Pb2In2STe4 (P-3m1)

This crystal was derived from Sn2Sb2STe4 (P-3m1; itself a constructed crystal) by replacing Sb by In, then replacing Sn by Pb.

We optimised the atoms and lattice with plane-wave r2SCAN+rVV10 in our DFT code, keeping the symmetry. We then ran the hybrid HSE06 (our DFT code) on the result. For comparison we relaxed it with rVV10 (our DFT code) and SCAN+rVV10 (VASP).

Computing times, on virtual CPUs of a shared AMD EPYC server
Method | k-points | One run
r2SCAN+rVV10 (our DFT code) | 8×8×2 | 49 s on 1 CPU
r2SCAN+rVV10 (VASP) | 8×8×2 | not given
rVV10 (our DFT code) | 8×8×2 | 46 s on 1 CPU
r2SCAN+rVV10 (VASP, second run) | 8×8×2 | not given
SCAN+rVV10 (VASP) | 8×8×2 | not given
HSE06 (our DFT code) | 8×8×2 | 2 min on 6 CPUs
One run is the wall time to compute the 9-atom cell from scratch, at fixed geometry with those k-points, plus any analysis of its bands, orbitals and charges, which differs between methods.

Spin-orbit coupling is left out of the properties listed below, though the crystal holds Pb and Te. The formation energy's elemental references include the S8 molecule. SCAN+rVV10 is the meta-GGA SCAN with nonlocal correlation for dispersion forces. SCAN+rVV10 typically makes a semiconductor's gap 0.8 eV too narrow. The density of states is a broadened average over interpolated bands, and can be 20% or more from the value at the Fermi level itself.

Band gap (eV): r2SCAN+rVV10 gives 0.13, HSE06 gives 0.36, rVV10 gives 0.00, SCAN+rVV10 gives 0.05
Formation energy (eV/atom): r2SCAN+rVV10 gives −0.462, rVV10 gives −0.350, SCAN+rVV10 gives −0.359
Volume per atom (Å³): r2SCAN+rVV10 gives 30.96, rVV10 gives 32.20, SCAN+rVV10 gives 30.84
Bulk modulus (GPa): rVV10 gives 35
Density of states at E_F (states/eV per atom): rVV10 gives 0.13
Shear modulus (GPa): rVV10 gives 6
Highest phonon at Γ (cm⁻¹): r2SCAN+rVV10 gives 203

At 0 K, r2SCAN+rVV10 finds a vibration that is very soft or unstable.

The crystal is trigonal (P-3m1). Its primitive cell in POSCAR format:
Pb2In2STe4
1.0
4.2975 0 0
-2.1487 3.7217 0
0 0 17.4191
S Pb In Te
1 2 2 4
Direct
0 0 0
0.3333 0.6667 0.0949
0.6667 0.3333 0.9051
0 0 0.3231
0 0 0.6769
0.3333 0.6667 0.407
0.6667 0.3333 0.593
0.3333 0.6667 0.7884
0.6667 0.3333 0.2116